Relaxed structures: Pnma Cr3C2(101) on P42/mnm GeO2(110)

1 cell of Cr3C2(101) on 2 of GeO2(110), with [010] along [001]; the film is strained by +3.1% and −1.3% in the plane and −0.5% along its normal. The learned potential PET-MAD placed the film on the substrate, for up to three pairs of terminations. DFT then relaxed up to 6 Å on each side of the interface, with the rest of the substrate held and the rest of the film rigid, and the same atoms of each slab alone.

The strained slab of Pnma Cr3C2(101) alone (24 C and 36 Cr atoms), relaxed in r2SCAN+rVV10:
60
Lattice="2.8753 0 0 0 12.4438 0 0 0 28" pbc="T T F"
Cr 1.431 9.98 7.116
C 2.868 11.307 7.161
Cr 1.431 0.101 7.303
C 1.431 6.566 7.338
Cr 2.869 7.912 7.615
Cr 2.869 5.382 7.801
Cr 2.869 2.859 8.22
C 1.431 1.564 8.505
C 1.431 4.193 8.748
C 1.431 8.867 8.742
Cr 1.431 10.798 9.28
Cr 2.869 0.504 9.376
Cr 1.431 6.826 9.418
Cr 2.869 4.713 10.168
Cr 2.868 8.794 10.194
Cr 1.432 2.522 10.301
C 2.868 10.99 10.614
C 2.869 6.661 10.827
C 2.869 1.431 11.278
Cr 1.431 12.429 11.28
C 1.433 4.322 11.677
Cr 1.43 7.598 11.894
Cr 1.43 10.094 12.016
Cr 2.87 3.108 12.401
Cr 2.872 5.599 12.532
C 2.868 8.905 12.714
Cr 2.866 0.762 13.192
C 1.429 11.784 13.158
C 1.432 6.525 13.622
C 1.431 2.202 13.704
Cr 2.869 10.707 14.113
Cr 1.431 4.415 14.237
Cr 1.433 8.469 14.219
Cr 2.87 2.42 15.082
Cr 2.87 6.469 15.068
Cr 1.432 0.185 15.185
C 2.87 8.687 15.594
C 2.868 4.363 15.681
Cr 1.432 10.125 16.104
C 2.87 11.55 16.14
C 1.432 1.97 16.63
Cr 1.43 5.301 16.781
Cr 1.431 7.79 16.869
Cr 2.87 0.767 17.277
Cr 2.869 3.297 17.367
C 2.868 6.586 17.569
C 1.43 9.474 18.038
Cr 2.866 10.907 18.073
C 1.433 4.195 18.544
C 1.429 12.326 18.754
Cr 1.431 2.085 19.042
Cr 2.87 8.301 18.968
Cr 1.432 6.132 19.15
Cr 2.871 4.032 19.873
Cr 2.868 0.273 19.986
Cr 1.429 10.34 20.048
C 2.869 2.174 20.364
C 2.869 6.559 20.372
C 2.866 9.268 20.82
Cr 1.429 7.895 20.953

The interface (24 C, 36 Cr, 24 Ge and 48 O atoms), relaxed in r2SCAN+rVV10:
132
Lattice="2.8753 0 0 0 12.4438 0 0 0 48" pbc="T T F"
O 2.872 0.003 7.118
O 2.872 6.225 7.118
O 1.437 1.957 8.216
O 1.436 4.259 8.207
Ge 1.435 6.22 8.192
O 1.437 8.179 8.216
O 1.436 10.481 8.207
Ge 1.435 12.442 8.192
Ge 2.874 3.109 8.502
Ge 2.874 9.331 8.502
O 0 6.217 9.558
O 0 12.438 9.558
O 2.875 3.111 10.3
O 2.875 9.333 10.3
Ge 2.875 -0.001 11.43
Ge 2.875 6.221 11.43
O 1.437 1.223 11.483
Ge 1.437 3.11 11.539
O 1.438 4.997 11.488
O 1.437 7.445 11.483
Ge 1.437 9.332 11.539
O 1.438 11.219 11.488
O 0 3.111 12.695
O 0 9.333 12.695
O 0 0 13.386
O 0 6.222 13.386
Ge 1.438 0 14.596
O 1.438 1.901 14.596
Ge 0 3.111 14.596
O 1.438 4.321 14.596
Ge 1.438 6.222 14.596
O 1.438 8.123 14.596
Ge 0 9.333 14.596
O 1.438 10.543 14.596
O 0 0 15.806
O 0 6.222 15.806
O 0 3.111 16.497
O 0 9.333 16.497
Ge 0 0 17.707
O 1.438 1.21 17.707
Ge 1.438 3.111 17.707
O 1.438 5.012 17.707
Ge 0 6.222 17.707
O 1.438 7.432 17.707
Ge 1.438 9.333 17.707
O 1.438 11.234 17.707
O 0 3.111 18.917
O 0 9.333 18.917
O 0 0 19.608
O 0 6.222 19.608
Ge 1.438 0.003 20.827
O 1.437 1.936 20.815
Ge 0 3.124 20.82
O 1.437 4.354 20.805
Ge 1.438 6.219 20.789
O 1.436 8.089 20.812
Ge 2.874 9.314 20.839
O 1.436 10.503 20.841
O 0 0.007 21.978
O 0 6.229 22.064
O 2.874 3.274 22.718
O 2.874 9.113 22.774
O 1.436 11.159 23.63
O 1.436 1.207 23.731
Ge 1.437 3.036 23.925
Ge 0.001 6.219 23.885
Ge 2.874 12.393 23.925
Ge 1.437 9.378 23.972
O 1.439 5.039 24.166
O 1.439 7.415 24.221
O 2.874 2.957 25.139
O 2.874 9.613 25.248
C 1.437 0.463 26.272
Cr 2.875 11.629 26.364
Cr 0 1.797 26.687
Cr 2.875 9.092 27.206
C 1.437 7.758 27.406
C 1.438 10.612 27.625
C 1.438 2.422 27.896
Cr 2.875 6.676 28.165
Cr 1.438 0.295 28.29
Cr 1.437 4.342 28.305
Cr 0 10.706 29.089
Cr 0 2.357 29.223
Cr 1.437 8.553 29.304
C 2.875 4.584 29.546
C 0 0.233 29.724
Cr 1.437 6.014 30.147
C 2.875 7.441 30.19
C 1.438 10.305 30.585
Cr 1.438 1.137 30.837
Cr 1.438 3.674 30.964
Cr 0 9.123 31.378
Cr 0.001 11.591 31.436
C 0 2.469 31.633
C 1.436 5.347 32.076
Cr 2.873 6.769 32.11
C 1.439 0.088 32.54
C 1.438 8.209 32.623
Cr 0.001 4.271 33.031
Cr 1.44 2.033 33.137
Cr 1.438 10.422 33.155
Cr 0.002 0.032 33.986
Cr 0.001 8.427 34
Cr 1.439 6.193 34.103
C 0.001 2.25 34.513
C 2.875 10.37 34.6
Cr 1.439 3.689 35.022
C 0.001 5.114 35.059
C 1.438 7.995 35.51
Cr 1.437 11.297 35.691
Cr 1.437 1.349 35.784
Cr 0.001 6.798 36.204
Cr 0.001 9.298 36.312
C 0 0.154 36.526
C 1.437 3.038 36.958
Cr 2.873 4.463 36.976
C 1.439 10.231 37.397
C 1.437 5.888 37.616
Cr 0.001 1.901 37.899
Cr 1.437 8.094 38.029
Cr 1.437 12.195 38.023
Cr 0 6.162 38.876
Cr 0.002 10.116 38.852
Cr 1.435 3.948 38.955
C 2.875 0.102 39.426
C 0 8.036 39.411
C 2.873 2.865 39.752
Cr 1.437 1.531 39.898
Cr 1.437 8.909 40.5
Cr 1.436 11.444 40.455
C 2.873 10.213 40.934

The strained slab of Pnma Cr3C2(101) alone (24 C and 36 Cr atoms), relaxed in r2SCAN+rVV10:
60
Lattice="2.8753 0 0 0 12.4438 0 0 0 28" pbc="T T F"
C 1.438 0.182 6.679
Cr 0.001 1.499 7.055
Cr 0.001 11.4 7.175
Cr 0 8.795 7.661
C 1.438 7.469 7.84
C 1.438 10.18 8.044
C 1.438 2.381 8.162
Cr 0 6.422 8.619
Cr 1.438 4.235 8.708
Cr 1.438 0.381 8.756
Cr 0 10.688 9.512
Cr 0.001 2.313 9.56
Cr 1.438 8.549 9.674
C 0 4.534 9.956
C 0.001 0.204 10.184
Cr 1.437 5.981 10.58
C 0 7.417 10.617
C 1.438 10.285 10.991
Cr 1.439 1.129 11.26
Cr 1.438 3.646 11.377
Cr 0 9.092 11.807
Cr 0.001 11.562 11.866
C 0.001 2.443 12.056
C 1.437 5.322 12.499
Cr 2.874 6.744 12.534
C 1.44 0.063 12.964
C 1.438 8.184 13.046
Cr 0.002 4.246 13.454
Cr 1.441 2.008 13.561
Cr 1.439 10.397 13.579
Cr 0.003 0.007 14.41
Cr 0.002 8.402 14.423
Cr 1.439 6.168 14.527
C 0.002 2.225 14.936
C 0 10.345 15.023
Cr 1.44 3.664 15.445
C 0.002 5.089 15.482
C 1.439 7.97 15.934
Cr 1.438 11.272 16.114
Cr 1.438 1.324 16.207
Cr 0.001 6.774 16.627
Cr 0.001 9.273 16.736
C 0.001 0.129 16.95
C 1.438 3.013 17.381
Cr 2.873 4.439 17.4
C 1.44 10.206 17.821
C 1.437 5.863 18.04
Cr 0.002 1.877 18.322
Cr 1.438 12.17 18.446
Cr 1.437 8.069 18.453
Cr 0.001 6.137 19.3
Cr 0.003 10.091 19.275
Cr 1.436 3.923 19.378
C 0 0.077 19.85
C 0.001 8.011 19.835
C 2.873 2.84 20.176
Cr 1.438 1.506 20.321
Cr 1.438 8.884 20.923
Cr 1.436 11.419 20.879
C 2.874 10.188 21.358

The interface (24 C, 36 Cr, 24 Ge and 48 O atoms), relaxed in r2SCAN+rVV10:
132
Lattice="2.8753 0 0 0 12.4438 0 0 0 46.08" pbc="T T F"
O 2.872 0.003 6.661
O 2.872 6.225 6.661
O 1.436 4.259 7.75
Ge 1.435 6.22 7.735
O 1.436 10.481 7.75
Ge 1.435 12.442 7.735
O 1.437 1.957 7.759
O 1.437 8.179 7.759
Ge 2.874 3.109 8.045
Ge 2.874 9.331 8.045
O 0 6.217 9.101
O 0 12.438 9.101
O 2.875 3.111 9.842
O 2.875 9.333 9.842
Ge 2.875 -0.001 10.973
O 1.437 1.223 11.026
O 1.438 4.997 11.031
Ge 2.875 6.221 10.973
O 1.437 7.445 11.026
O 1.438 11.219 11.031
Ge 1.437 3.11 11.082
Ge 1.437 9.332 11.082
O 0 3.111 12.238
O 0 9.333 12.238
O 0 0 12.929
O 0 6.222 12.929
Ge 1.438 0 14.139
O 1.438 1.901 14.139
Ge 0 3.111 14.139
O 1.438 4.321 14.139
Ge 1.438 6.222 14.139
O 1.438 8.123 14.139
Ge 0 9.333 14.139
O 1.438 10.543 14.139
O 0 0 15.349
O 0 6.222 15.349
O 0 3.111 16.04
O 0 9.333 16.04
Ge 0 0 17.25
O 1.438 1.21 17.25
Ge 1.438 3.111 17.25
O 1.438 5.012 17.25
Ge 0 6.222 17.25
O 1.438 7.432 17.25
Ge 1.438 9.333 17.25
O 1.438 11.234 17.25
O 0 3.111 18.46
O 0 9.333 18.46
O 0 0 19.151
O 0 6.222 19.151
Ge 1.436 0.01 20.332
O 1.432 1.888 20.33
O 1.446 8.147 20.332
Ge 0.009 9.324 20.34
Ge 2.869 3.11 20.356
O 1.432 4.3 20.387
Ge 1.438 6.225 20.404
O 1.444 10.563 20.385
O 2.87 0.053 21.568
O 0.001 6.253 21.583
O 0.045 9.254 22.244
O 2.853 3.005 22.259
O 1.446 11.117 23.29
O 1.416 5.021 23.366
Ge 1.508 9.218 23.413
Ge 2.853 12.311 23.396
Ge 1.405 3.19 23.464
O 1.464 7.401 23.51
O 1.405 1.177 23.646
Ge 2.868 6.181 23.669
O 2.831 3.324 24.66
O 0.177 9.232 24.738
Cr 1.129 0.481 25.598
C 2.75 6.117 25.728
C 2.474 11.547 25.826
C 2.59 1.646 26.368
Cr 2.695 8.11 26.446
Cr 0.942 10.372 26.413
Cr 2.68 4.207 26.482
Cr 1.302 6.149 27.121
Cr 1.165 2.059 27.527
Cr 2.562 12.336 27.628
C 1.226 8.309 27.723
C 1.217 4.093 27.868
Cr 2.577 9.78 28.383
C 1.127 11.219 28.503
Cr 2.636 5.003 29.043
C 2.602 1.712 29.076
Cr 2.616 7.46 29.188
Cr 1.164 0.469 29.665
Cr 1.178 3.057 29.712
C 1.184 6.295 29.878
C 2.608 9.144 30.31
Cr 1.164 10.559 30.385
C 2.61 3.906 30.803
C 2.608 12.027 30.885
Cr 1.172 8.088 31.293
Cr 2.608 1.796 31.417
Cr 2.61 5.851 31.399
Cr 1.172 3.85 32.248
Cr 1.172 12.245 32.262
Cr 2.609 10.011 32.366
C 1.172 6.068 32.775
C 1.17 1.744 32.862
Cr 2.61 7.507 33.284
C 1.172 8.932 33.321
C 2.609 11.812 33.773
Cr 2.607 2.671 33.953
Cr 2.607 5.167 34.075
Cr 1.172 10.625 34.46
Cr 1.174 0.672 34.591
C 1.17 3.978 34.773
C 2.607 6.854 35.2
Cr 1.168 8.292 35.215
C 2.61 1.614 35.675
C 2.607 9.727 35.881
Cr 1.171 5.744 36.197
Cr 2.608 3.574 36.267
Cr 2.607 11.935 36.328
Cr 1.171 1.534 37.113
Cr 2.607 7.728 37.151
Cr 1.17 9.95 37.202
C 1.171 3.972 37.627
C 1.171 11.859 37.764
C 1.17 6.68 38.077
Cr 2.608 5.347 38.208
Cr 2.607 2.938 38.717
Cr 2.608 0.387 38.887
Cr 1.177 8.309 39.113
C 1.169 1.726 39.202
C 2.616 9.563 39.201
Cr 1.177 10.846 39.447

The strained slab of Pnma Cr3C2(101) alone (24 C and 36 Cr atoms), relaxed in r2SCAN+rVV10:
60
Lattice="2.8753 0 0 0 12.4438 0 0 0 28" pbc="T T F"
Cr 1.175 0.384 7.056
C 2.613 11.441 7.187
C 2.612 1.69 7.639
C 2.613 6.145 7.649
Cr 1.175 10.383 7.941
Cr 2.613 8.051 8.032
Cr 2.613 4.306 8.137
Cr 1.175 2.155 8.855
Cr 1.175 6.21 8.965
Cr 2.612 12.388 9.051
C 1.175 8.398 9.25
C 1.175 4.116 9.45
Cr 2.613 9.841 9.921
C 1.175 11.274 9.968
C 2.612 1.722 10.429
Cr 2.613 5.01 10.628
Cr 2.613 7.54 10.72
Cr 1.175 0.519 11.139
Cr 1.175 3.016 11.212
C 1.175 6.337 11.38
C 2.613 9.198 11.852
Cr 1.175 10.614 11.884
C 2.613 3.934 12.317
C 2.611 12.055 12.4
Cr 1.175 8.116 12.808
Cr 2.612 1.823 12.932
Cr 2.614 5.878 12.914
Cr 1.176 3.878 13.763
Cr 1.175 12.272 13.777
Cr 2.613 10.038 13.88
C 1.175 6.095 14.289
C 1.173 1.772 14.377
Cr 2.613 7.534 14.799
C 1.175 8.959 14.836
C 2.612 11.84 15.287
Cr 2.611 2.698 15.468
Cr 2.611 5.194 15.589
Cr 1.176 10.653 15.974
Cr 1.177 0.7 16.106
C 1.174 4.006 16.288
C 2.611 6.882 16.715
Cr 1.171 8.32 16.73
C 2.613 1.641 17.19
C 2.611 9.754 17.396
Cr 1.175 5.771 17.712
Cr 2.612 3.601 17.782
Cr 2.611 11.963 17.843
Cr 1.174 1.561 18.627
Cr 2.611 7.756 18.666
Cr 1.174 9.978 18.717
C 1.174 3.999 19.142
C 1.174 11.887 19.279
C 1.173 6.707 19.592
Cr 2.612 5.375 19.723
Cr 2.61 2.966 20.231
Cr 2.611 0.415 20.402
Cr 1.181 8.337 20.628
C 1.173 1.754 20.717
C 2.619 9.591 20.716
Cr 1.18 10.874 20.962
